Relaxed structures from a DFT study of interstitial O in a stack of amorphous SiO2 between Mo(110) electrodes with 1.8 more O per nm²

They can include metastable forms and reference structures, such as a clean host or a free molecule. Learned potentials proposed many of the starting structures, and made any amorphous part.

A periodic cell (Mo80O89Si42), relaxed in r2SCAN:
211
Lattice="10.3305 0 0 -0.961 10.8722 0 0.6395 -0.0669 28.3016" pbc="T T T"
Mo 8.021 3.088 0.024
Mo 0.131 5.177 0.031
Mo -0.479 10.664 0.042
Mo 8.167 0.478 0.123
Mo 5.386 3.752 0.111
Mo 2.785 4.349 0.126
Mo 7.77 5.891 0.111
Mo 5.113 6.468 0.068
Mo 2.481 7.161 0.061
Mo -0.073 7.804 0.078
Mo 7.416 8.523 0.08
Mo 2.953 1.634 0.181
Mo 2.125 9.847 0.192
Mo 9.379 1.386 2.203
Mo 6.737 2.083 2.237
Mo 1.47 3.422 2.231
Mo 9.16 4.104 2.242
Mo 6.532 4.786 2.236
Mo 3.896 5.473 2.23
Mo 8.922 6.803 2.222
Mo 6.253 7.521 2.195
Mo 8.7 9.521 2.188
Mo 6.014 10.257 2.171
Mo 3.44 10.84 2.209
Mo 1.683 0.727 2.268
Mo 4.15 2.702 2.251
Mo 1.234 6.132 2.268
Mo 3.641 8.161 2.265
Mo 0.993 8.863 2.261
Mo 8.203 0.373 4.447
Mo 7.472 8.533 4.436
Mo 5.573 1.043 4.46
Mo 2.915 1.714 4.467
Mo 0.26 2.423 4.491
Mo 7.974 3.083 4.452
Mo 5.328 3.762 4.487
Mo 2.683 4.428 4.466
Mo 0.035 5.132 4.49
Mo 7.721 5.812 4.458
Mo 5.075 6.471 4.464
Mo 2.449 7.157 4.473
Mo -0.204 7.847 4.467
Mo 4.85 9.191 4.451
Mo 2.196 9.887 4.471
Mo -0.462 10.582 4.48
Mo 4.381 0.019 6.642
Mo 6.292 7.519 6.644
Mo 1.69 0.732 6.725
Mo 9.389 1.405 6.743
Mo 6.75 2.062 6.724
Mo 4.101 2.744 6.725
Mo 1.466 3.426 6.703
Mo 9.143 4.12 6.726
Mo 6.512 4.758 6.68
Mo 3.856 5.476 6.703
Mo 1.228 6.134 6.738
Mo 8.901 6.848 6.686
Mo 3.643 8.161 6.702
Mo 1.012 8.867 6.668
Mo 8.691 9.563 6.709
Mo 6.052 10.205 6.68
Mo 5.605 1 8.801
Mo 2.981 1.63 8.803
Mo -0.024 5.091 8.837
Mo 7.707 5.91 8.806
Mo 5.149 6.457 8.779
Mo 4.848 9.273 8.791
Mo 2.203 9.9 8.785
Mo 8.257 0.446 8.873
Mo 7.853 3.088 8.932
Mo -0.243 7.896 8.866
Mo -0.404 10.409 8.916
Mo 0.183 2.535 8.959
Mo 5.243 3.911 8.969
Mo 2.601 4.345 8.98
Mo 2.5 7.262 8.965
Mo 7.373 8.575 8.975
O 1.862 2.71 10.059
O 9.341 6.294 10.33
O 9.842 0.712 10.402
O 6.447 3.185 10.616
O 4.113 6.933 10.56
Si 1.192 8.738 10.838
Si 4.253 5.322 10.943
O 7.045 8.444 10.895
O 2.671 4.986 11.361
Si 9.782 6.541 11.91
O 0.664 7.622 11.931
O 1.751 9.885 11.87
Si 9.778 0.614 12.045
Si 6.512 3.92 12.075
O 5.26 4.949 12.212
O 8.081 4.454 12.31
O 0.208 5.174 12.433
Si 7.587 8.591 12.397
O 8.337 10.03 12.517
O 8.902 1.855 12.58
O 0.889 0.819 12.686
Si 1.753 4.714 12.669
O 8.562 7.296 12.701
O 4.04 9.942 13.043
O 1.917 3.165 13.081
Si 8.354 3.162 13.348
Si 2.446 10.143 13.295
O 6.712 2.907 13.368
O 6.387 8.677 13.488
Si 1.748 1.689 13.715
O 3.096 0.791 13.843
O 2.361 5.593 13.864
Si 5.116 9.417 14.14
O 1.966 9.07 14.435
O 9.228 3.48 14.671
O 5.493 10.755 14.979
O 0.998 1.925 15.148
O 4.366 8.35 15.1
O 5.344 2.373 15.503
Si 2.376 5.35 15.459
Si 2.832 8.355 15.62
Si 0.102 3.152 15.757
O 3.76 4.575 15.795
O 1.074 4.462 15.921
Si 6.245 1.101 15.992
O 2.337 6.864 16.041
O 7.732 1.585 16.383
Si 4.913 3.643 16.418
O 6.288 4.456 16.802
O 2.74 9.282 16.94
O 9.806 2.713 17.209
O 5.275 6.816 17.284
O 5.542 0.647 17.383
Si 8.675 1.614 17.688
O 0.321 9.86 17.718
O 4.298 3.024 17.784
Si 6.435 5.732 17.79
O 9.328 0.162 17.944
O 7.995 6.18 17.977
Si 1.877 10.03 18.063
O 3.12 0.742 18.232
Si 4.522 1.52 18.311
Si 4.506 6.696 18.746
Si 9.378 10.04 18.69
O 2.95 6.218 18.844
O 8.744 8.558 18.844
O 0.23 6.574 19.033
O 7.798 1.887 19.055
Si 8.963 6.968 19.056
O 5.63 5.572 19.241
O 4.716 8.12 19.443
O 2.215 9.383 19.484
O 5.208 1.601 19.768
Si 1.636 6.252 19.837
Si 6.741 1.203 20.115
O 5.847 10.449 20.114
O 9.833 10.673 20.123
O 8.386 6.622 20.519
O 1.478 4.838 20.616
Si 5.214 9.061 20.648
O 1.986 7.34 20.988
Si 2.336 8.921 21.013
O 6.422 8.317 21.414
O 3.849 9.253 21.537
O 7.007 1.726 21.614
Si 7.377 7.034 21.693
Si -0.174 10.472 21.707
O 1.203 9.644 21.898
Si 1.35 4.276 22.127
O 6.438 5.797 22.061
O 10.345 3.347 22.252
O 8.836 9.728 22.281
O 1.022 0.956 22.553
O 2.6 3.297 22.551
O 8.236 7.366 23.024
Si 7.375 1.517 23.16
Si 10.345 2.033 23.219
O 4.958 4.164 23.196
O 1.292 5.509 23.185
O 8.951 1.225 23.277
Si 5.795 5.495 23.495
Si 8.388 8.868 23.569
Si 3.648 3.45 23.784
O 6.499 0.369 23.885
O 7.181 2.873 23.975
O 4.846 6.665 24.041
O 7.05 9.247 24.4
O 4.161 2.136 24.595
O 6.956 5.316 24.635
O 9.655 8.965 24.576
O 0.37 2.543 24.721
Si 1.796 5.565 24.742
O 4.337 9.052 24.735
O 2.986 4.478 24.843
Si 5.67 9.979 24.889
O 2.451 7.052 25.021
Si 4.028 7.51 25.141
Si 7.198 3.844 25.232
O 0.494 5.047 25.617
Si 10.328 3.482 26.034
O 8.602 3.676 26.048
O 5.867 3.52 26.143
Si 4.714 2.22 26.168
Si 9.736 8.945 26.154
O 5.763 10.349 26.479
O 4.582 7.346 26.698
O 0.879 9.249 26.781
O 3.313 2.86 26.879
O 9.265 7.527 26.853
O 8.785 10.044 26.937
O 2.444 5.546 27.245
Mo 6.046 0.887 28.088
Mo 5.455 9.073 28.164
Mo 0.843 2.394 28.282

A periodic cell (Mo80O89Si42), relaxed in r2SCAN:
211
Lattice="10.3305 0 0 -0.961 10.8722 0 0.6395 -0.0669 28.3016" pbc="T T T"
Mo 8.308 0.439 -0.001
Mo 3 1.692 0.019
Mo 8 3.03 0.043
Mo 5.288 3.742 0.006
Mo 2.742 4.281 0.02
Mo 5.086 6.313 0.042
Mo 2.092 9.773 0.031
Mo 0.277 2.434 0.059
Mo 2.376 7.156 0.051
Mo 7.266 8.508 0.115
Mo 4.592 8.993 0.055
Mo -0.379 10.725 0.066
Mo 7.668 5.754 0.155
Mo 6.752 2.006 2.174
Mo 4.153 2.664 2.19
Mo 1.472 3.397 2.181
Mo 9.15 4.06 2.227
Mo 6.512 4.723 2.218
Mo 3.853 5.4 2.167
Mo 1.196 6.108 2.211
Mo 8.905 6.769 2.191
Mo 6.212 7.452 2.206
Mo 0.956 8.837 2.176
Mo 8.654 9.495 2.158
Mo 3.408 10.828 2.189
Mo 1.713 0.691 2.263
Mo 9.392 1.347 2.251
Mo 3.584 8.117 2.271
Mo 6.023 10.192 2.262
Mo 8.197 0.326 4.438
Mo 5.548 0.998 4.439
Mo 2.898 1.673 4.443
Mo 5.309 3.699 4.446
Mo 2.668 4.384 4.435
Mo 7.707 5.747 4.441
Mo 5.059 6.417 4.446
Mo 2.418 7.105 4.436
Mo -0.225 7.798 4.428
Mo 7.478 8.47 4.426
Mo 4.824 9.145 4.434
Mo -0.457 10.523 4.444
Mo 0.252 2.381 4.469
Mo 7.952 3.033 4.451
Mo 0.022 5.083 4.46
Mo 2.178 9.84 4.453
Mo 6.281 7.469 6.615
Mo 1.005 8.823 6.634
Mo 3.413 10.852 6.621
Mo 1.681 0.688 6.695
Mo 9.392 1.348 6.724
Mo 6.744 2.018 6.704
Mo 4.093 2.701 6.697
Mo 1.458 3.379 6.681
Mo 9.136 4.071 6.701
Mo 6.508 4.711 6.657
Mo 3.839 5.425 6.663
Mo 1.22 6.089 6.706
Mo 8.896 6.801 6.668
Mo 3.63 8.114 6.683
Mo 8.682 9.512 6.695
Mo 6.044 10.155 6.661
Mo 5.155 6.415 8.74
Mo 5.586 0.945 8.772
Mo 2.968 1.588 8.781
Mo -0.026 5.04 8.813
Mo 7.701 5.875 8.781
Mo -0.245 7.837 8.838
Mo 4.838 9.219 8.773
Mo 2.183 9.854 8.763
Mo 8.244 0.403 8.858
Mo 0.179 2.497 8.93
Mo 7.843 3.028 8.906
Mo 5.228 3.868 8.938
Mo 2.497 7.225 8.93
Mo -0.406 10.349 8.899
Mo 2.604 4.309 8.953
Mo 7.362 8.529 8.966
O 1.856 2.675 10.034
O 9.346 6.242 10.308
O 9.826 0.645 10.374
O 4.138 6.918 10.516
O 6.439 3.141 10.579
Si 1.188 8.715 10.811
Si 4.275 5.306 10.907
O 7.094 8.46 10.894
O 2.69 4.994 11.324
Si 9.791 6.493 11.887
O 0.663 7.585 11.888
O 1.734 9.843 11.867
Si 9.818 0.571 12.019
Si 6.528 3.886 12.033
O 8.113 4.389 12.236
O 5.29 4.932 12.17
O 0.241 5.141 12.418
Si 7.639 8.571 12.4
O 8.461 9.972 12.529
O 0.941 0.877 12.582
O 8.885 1.765 12.564
Si 1.798 4.72 12.65
O 8.572 7.24 12.687
O 4.054 9.852 12.978
O 2.025 3.178 13.055
O 6.729 2.886 13.336
Si 8.375 3.11 13.295
Si 2.473 10.102 13.265
O 6.438 8.698 13.487
Si 1.819 1.689 13.642
O 3.149 0.767 13.777
O 2.4 5.617 13.836
Si 5.131 9.403 14.109
O 2.005 9.07 14.444
O 9.284 3.46 14.583
O 5.415 10.788 14.905
O 1.061 1.909 15.069
O 4.41 8.337 15.099
Si 2.402 5.369 15.433
O 5.347 2.448 15.485
Si 2.875 8.354 15.627
Si 0.158 3.134 15.667
O 3.792 4.629 15.802
Si 6.231 1.146 15.916
O 1.106 4.454 15.855
O 2.347 6.872 16.039
O 7.748 1.601 16.217
Si 4.882 3.655 16.466
O 2.797 9.279 16.95
O 6.234 4.416 17.009
O 9.861 2.659 17.097
O 5.563 0.691 17.325
Si 8.712 1.563 17.507
O 5.226 6.773 17.458
O 0.348 9.941 17.605
O 9.299 0.076 17.715
O 4.157 2.959 17.739
Si 6.367 5.687 18.011
Si 1.882 9.967 18.07
Si 4.551 1.507 18.313
O 7.927 6.103 18.255
O 3.224 0.623 18.422
Si 9.365 10.029 18.538
O 8.799 8.527 18.7
O 7.871 1.842 18.871
Si 4.439 6.706 18.917
O 2.881 6.244 19.037
Si 8.924 7.001 19.219
O 0.168 6.533 19.284
O 5.533 5.567 19.448
O 2.019 9.153 19.439
O 4.673 8.159 19.551
O 5.33 1.7 19.71
Si 6.855 1.24 19.995
O 9.704 10.705 19.985
Si 1.597 6.283 20.074
O 5.854 10.485 20.134
O 8.34 6.967 20.718
Si 5.124 9.161 20.729
O 1.5 4.916 20.928
Si 2.216 8.976 21.026
O 1.959 7.391 21.209
O 7.327 1.907 21.379
O 3.704 9.463 21.491
O 6.201 8.381 21.64
Si -0.316 10.578 21.578
O 1.052 9.752 21.812
Si 7.304 7.216 21.915
O 8.687 9.885 22.214
O 0.914 1.099 22.345
O 6.586 5.824 22.257
O 10.314 3.536 22.538
Si 1.383 4.382 22.452
O 2.571 3.291 22.777
Si 7.421 1.565 22.934
O 6.464 0.291 23.253
Si 10.367 2.089 23.273
O 4.891 4.261 23.323
O 8.08 7.651 23.272
O 8.948 1.326 23.385
O 1.475 5.515 23.595
Si 5.862 5.49 23.648
Si 8.34 9.197 23.646
O 7.029 2.825 23.835
Si 3.672 3.422 23.954
O 5.041 6.768 24.163
O 9.726 9.361 24.485
O 4.188 2.029 24.608
O 7.08 9.707 24.558
Si 5.56 10.32 24.653
O 0.541 2.387 24.796
O 6.949 5.154 24.828
O 4.434 9.162 24.838
Si 7.238 3.617 25.206
O 3.092 4.312 25.179
Si 1.979 5.519 25.206
O 2.639 7.073 25.175
Si 4.18 7.596 25.229
O 6.135 0.592 25.794
O 0.486 4.918 25.824
O 8.663 3.362 25.943
Si 4.909 1.764 26.077
Si 10.378 3.296 26.082
Si 9.889 9.384 26.07
O 6.021 3.111 26.19
O 9.198 8.058 26.731
O 9.267 10.753 26.694
O 4.731 7.386 26.777
O 1.049 9.361 26.798
O 2.381 5.564 27.111
O 6.725 9.884 27.332
Mo 0.644 5.109 28.213
Mo 6.306 0.622 28.275
Mo 0.277 7.642 28.273

A periodic cell (Mo80O88Si42), relaxed in r2SCAN:
210
Lattice="10.3305 0 0 -0.961 10.8722 0 0.6395 -0.0669 28.3016" pbc="T T T"
Mo 5.575 0.797 0.018
Mo 2.986 1.73 0.008
Mo 0.268 2.373 0.037
Mo 7.985 2.991 0.036
Mo 2.737 4.32 0.019
Mo 2.377 7.238 0.015
Mo 4.776 9.079 0.024
Mo -0.399 10.715 0.013
Mo 8.163 0.39 0.099
Mo 7.684 5.769 0.132
Mo -0.214 7.625 0.1
Mo 3.882 5.417 2.143
Mo 8.697 9.461 2.148
Mo 1.725 0.672 2.223
Mo 9.393 1.317 2.224
Mo 6.746 2.038 2.202
Mo 4.146 2.686 2.18
Mo 1.482 3.391 2.182
Mo 9.167 4.041 2.212
Mo 6.529 4.726 2.195
Mo 1.252 6.097 2.217
Mo 8.939 6.747 2.184
Mo 6.273 7.45 2.167
Mo 3.651 8.156 2.175
Mo 0.999 8.844 2.166
Mo 6.068 10.175 2.193
Mo 3.425 10.843 2.172
Mo 8.216 0.314 4.415
Mo 5.572 0.995 4.417
Mo 2.919 1.668 4.426
Mo 7.975 3.026 4.431
Mo 5.32 3.71 4.44
Mo 2.692 4.382 4.42
Mo 0.044 5.078 4.448
Mo 7.73 5.74 4.423
Mo 5.08 6.431 4.404
Mo 2.448 7.105 4.41
Mo -0.195 7.79 4.412
Mo 7.501 8.465 4.403
Mo 4.848 9.142 4.405
Mo 2.209 9.828 4.413
Mo -0.437 10.522 4.43
Mo 0.277 2.371 4.45
Mo 6.527 4.712 6.633
Mo 6.301 7.463 6.591
Mo 1.033 8.817 6.616
Mo 6.065 10.15 6.638
Mo 3.433 10.846 6.601
Mo 1.707 0.679 6.675
Mo 9.409 1.346 6.707
Mo 6.763 2.015 6.686
Mo 4.112 2.701 6.678
Mo 1.478 3.377 6.667
Mo 9.16 4.067 6.686
Mo 3.858 5.428 6.652
Mo 1.243 6.084 6.685
Mo 8.917 6.798 6.651
Mo 3.656 8.111 6.654
Mo 8.708 9.504 6.675
Mo 5.168 6.411 8.721
Mo 4.861 9.208 8.742
Mo 2.207 9.851 8.743
Mo 8.265 0.395 8.833
Mo 5.606 0.942 8.751
Mo 2.988 1.58 8.763
Mo -0.009 5.034 8.799
Mo 7.722 5.866 8.761
Mo -0.223 7.832 8.825
Mo 0.199 2.492 8.911
Mo 7.863 3.025 8.882
Mo 5.247 3.865 8.919
Mo 2.626 4.306 8.932
Mo 2.509 7.222 8.921
Mo 7.384 8.521 8.947
Mo -0.386 10.343 8.873
O 1.876 2.67 10.014
O 9.36 6.237 10.293
O 9.843 0.627 10.353
O 4.157 6.911 10.503
O 6.453 3.131 10.559
Si 1.211 8.676 10.798
Si 4.29 5.297 10.889
O 7.108 8.448 10.876
O 2.705 4.989 11.308
O 1.76 9.822 11.835
Si 9.799 6.48 11.875
O 0.667 7.576 11.896
Si 9.83 0.553 11.998
Si 6.54 3.871 12.014
O 8.123 4.378 12.222
O 5.3 4.917 12.154
O 0.25 5.124 12.395
Si 7.645 8.555 12.384
O 8.911 1.759 12.539
O 8.46 9.96 12.518
O 0.957 0.843 12.562
Si 1.807 4.703 12.626
O 8.575 7.223 12.673
O 2.03 3.157 13.016
O 4.068 9.829 12.961
Si 2.487 10.085 13.24
O 6.742 2.864 13.313
Si 8.388 3.095 13.275
O 6.445 8.676 13.474
Si 1.834 1.67 13.612
O 3.167 0.753 13.745
O 2.404 5.591 13.822
Si 5.139 9.383 14.098
O 2.016 9.061 14.427
O 9.293 3.441 14.567
O 5.419 10.77 14.891
O 1.079 1.894 15.04
O 4.416 8.322 15.092
Si 2.4 5.352 15.419
O 5.338 2.431 15.469
Si 0.17 3.109 15.644
Si 2.878 8.339 15.613
O 1.107 4.434 15.843
O 3.788 4.614 15.797
Si 6.226 1.131 15.898
O 2.344 6.857 16.019
O 7.741 1.597 16.196
Si 4.86 3.624 16.462
O 2.792 9.255 16.943
O 6.207 4.37 17.037
O 9.877 2.615 17.07
O 5.562 0.672 17.309
Si 8.717 1.529 17.474
O 5.201 6.732 17.474
O 0.35 9.967 17.58
O 9.278 0.028 17.663
O 4.11 2.908 17.711
Si 6.338 5.645 18.034
Si 1.876 9.933 18.069
Si 4.556 1.48 18.309
O 7.899 6.058 18.28
O 3.261 0.56 18.484
Si 9.351 9.995 18.494
O 8.822 8.476 18.625
O 7.899 1.806 18.851
Si 4.411 6.672 18.932
O 2.854 6.208 19.057
Si 8.903 6.975 19.218
O 0.137 6.481 19.323
O 1.95 9.075 19.419
O 5.501 5.535 19.47
O 4.645 8.131 19.556
O 5.362 1.725 19.683
Si 6.872 1.222 19.97
O 9.643 10.655 19.959
Si 1.575 6.247 20.102
O 5.824 10.468 20.112
O 8.296 7.024 20.709
Si 5.082 9.156 20.719
O 1.49 4.888 20.968
Si 2.17 8.947 21.011
O 1.943 7.363 21.229
O 7.367 1.88 21.352
O 3.651 9.474 21.454
Si -0.369 10.549 21.551
O 6.145 8.388 21.66
O 0.994 9.715 21.788
Si 7.265 7.233 21.917
O 8.634 9.884 22.22
O 0.878 1.082 22.29
O 6.563 5.83 22.25
Si 1.372 4.359 22.493
O 10.301 3.514 22.574
O 2.564 3.269 22.811
Si 7.424 1.547 22.91
O 6.448 0.278 23.205
Si 10.361 2.049 23.267
O 4.883 4.262 23.345
O 8.04 7.66 23.28
O 8.936 1.297 23.404
O 1.455 5.484 23.643
Si 5.872 5.484 23.657
Si 8.29 9.206 23.659
O 7.018 2.809 23.799
Si 3.674 3.409 23.979
O 5.073 6.761 24.208
O 9.658 9.402 24.507
O 4.194 2.01 24.623
O 7.026 9.691 24.588
Si 5.51 10.312 24.603
O 0.56 2.303 24.789
O 6.993 5.133 24.8
O 4.379 9.162 24.779
Si 7.26 3.591 25.173
O 3.1 4.289 25.21
O 2.641 7.057 25.163
Si 4.168 7.604 25.226
Si 1.98 5.495 25.252
O 6.155 0.565 25.769
O 8.674 3.294 25.91
O 0.495 4.835 25.867
Si 4.953 1.755 26.072
Si 10.384 3.205 26.078
Si 9.988 9.219 26.055
O 6.036 3.111 26.159
O 9.621 7.742 26.634
O 1.101 9.755 26.574
O 4.721 7.462 26.786
O 8.905 10.108 26.963
O 2.372 5.593 27.097
Mo 0.668 4.975 28.203
Mo 2.708 9.737 28.233
Mo 5.938 3.697 28.289
Mo 5.778 6.289 28.298
Mo 8.124 8.409 28.254
